Relaxed structures: Fm-3m Pt(100) on Pnma Sb2Se3(100)

6 cells of Pt(100) on 1 of Sb2Se3(100), with [001] along [010]; the film is strained by +1.4% and −1.4% in the plane and +0.2% along its normal. The learned potential PET-MAD placed the film on the substrate, for up to three pairs of terminations. DFT then relaxed up to 6 Å on each side of the interface, with the rest of the substrate held and the rest of the film rigid, and the same atoms of each slab alone.

The interface (Pt36Sb16Se24), relaxed in r2SCAN+rVV10:
76
Lattice="3.9915 0 0 0 11.6356 0 0 0 48" pbc="T T F"
Se 0.994 2.22 6.744
Sb 2.986 0.526 7.617
Se 2.988 5.281 7.562
Se 0.998 10.084 8.74
Sb 0.992 4.043 8.806
Sb 2.988 7.879 9.723
Se 2.992 1.492 9.995
Se 0.994 6.416 10.826
Sb 0.993 11.212 11.069
Se 2.994 9.385 11.894
Se 0.998 3.567 12.848
Sb 2.994 5.378 13.628
Se 2.994 0.633 13.84
Se 0.998 7.304 14.729
Sb 0.998 1.996 15.01
Sb 2.994 9.64 15.729
Se 2.994 4.331 16.009
Se 0.998 11.002 16.899
Sb 0.998 6.258 17.111
Se 2.994 8.068 17.89
Se 0.998 2.251 18.845
Sb 2.994 0.44 19.624
Se 2.994 5.184 19.836
Se 0.998 10.149 20.726
Sb 0.998 3.822 21.006
Sb 2.994 7.814 21.726
Se 2.994 1.487 22.006
Se 0.998 6.451 22.895
Sb 0.998 11.196 23.108
Se 2.994 9.385 23.887
Se 1.051 3.716 24.71
Se 3.066 0.458 25.791
Sb 3.133 5.613 25.798
Sb 1.074 2.023 26.632
Se 1.072 7.16 27.052
Se 3.012 4.09 27.948
Se 3.406 8.567 29.375
Sb 0.916 5.689 29.503
Sb 2.8 11.179 29.455
Se 0.738 2.129 30.016
Pt 0.727 7.699 31.327
Pt 0.688 11.591 31.284
Pt 2.783 5.822 31.41
Pt 2.731 1.993 31.523
Pt 2.596 9.597 31.502
Pt 0.764 3.983 31.564
Pt 0.675 9.696 33.439
Pt 2.687 11.598 33.44
Pt 0.713 1.909 33.48
Pt 2.725 3.91 33.549
Pt 0.708 5.851 33.476
Pt 2.676 7.75 33.466
Pt 2.7 1.918 35.439
Pt 0.691 7.776 35.442
Pt 2.69 9.696 35.43
Pt 0.701 11.623 35.444
Pt 0.709 3.881 35.458
Pt 2.69 5.842 35.466
Pt 2.694 0.002 37.394
Pt 0.698 1.942 37.394
Pt 2.694 3.881 37.394
Pt 0.698 5.82 37.394
Pt 2.694 7.76 37.394
Pt 0.698 9.699 37.394
Pt 0.698 0.003 39.356
Pt 2.693 1.942 39.356
Pt 0.698 3.881 39.356
Pt 2.693 5.821 39.356
Pt 0.698 7.76 39.356
Pt 2.693 9.699 39.356
Pt 2.692 0.004 41.271
Pt 0.697 1.943 41.271
Pt 2.692 3.882 41.271
Pt 0.697 5.821 41.271
Pt 2.692 7.761 41.271
Pt 0.697 9.7 41.271

The strained slab of Fm-3m Pt(100) alone (Pt36), relaxed in r2SCAN+rVV10:
36
Lattice="3.9915 0 0 0 11.6356 0 0 0 23.04" pbc="T T F"
Pt 2.705 1.917 6.69
Pt 0.709 3.857 6.691
Pt 2.705 5.796 6.691
Pt 0.709 7.735 6.691
Pt 2.704 9.674 6.691
Pt 0.709 11.614 6.691
Pt 0.709 1.917 8.602
Pt 2.705 3.856 8.602
Pt 0.709 5.795 8.603
Pt 2.704 7.735 8.602
Pt 0.709 9.674 8.602
Pt 2.704 11.613 8.602
Pt 2.705 1.917 10.545
Pt 0.709 3.856 10.545
Pt 2.705 5.795 10.546
Pt 0.709 7.735 10.545
Pt 2.704 9.674 10.545
Pt 0.709 11.613 10.545
Pt 0.709 1.917 12.499
Pt 2.705 3.856 12.499
Pt 0.709 5.795 12.499
Pt 2.705 7.734 12.499
Pt 0.709 9.674 12.499
Pt 2.705 11.613 12.499
Pt 2.704 1.917 14.462
Pt 0.708 3.856 14.462
Pt 2.704 5.795 14.462
Pt 0.708 7.735 14.462
Pt 2.704 9.674 14.462
Pt 0.708 11.613 14.462
Pt 0.707 1.918 16.376
Pt 2.703 3.857 16.376
Pt 0.707 5.796 16.376
Pt 2.703 7.736 16.376
Pt 0.707 9.675 16.376
Pt 2.703 11.614 16.376
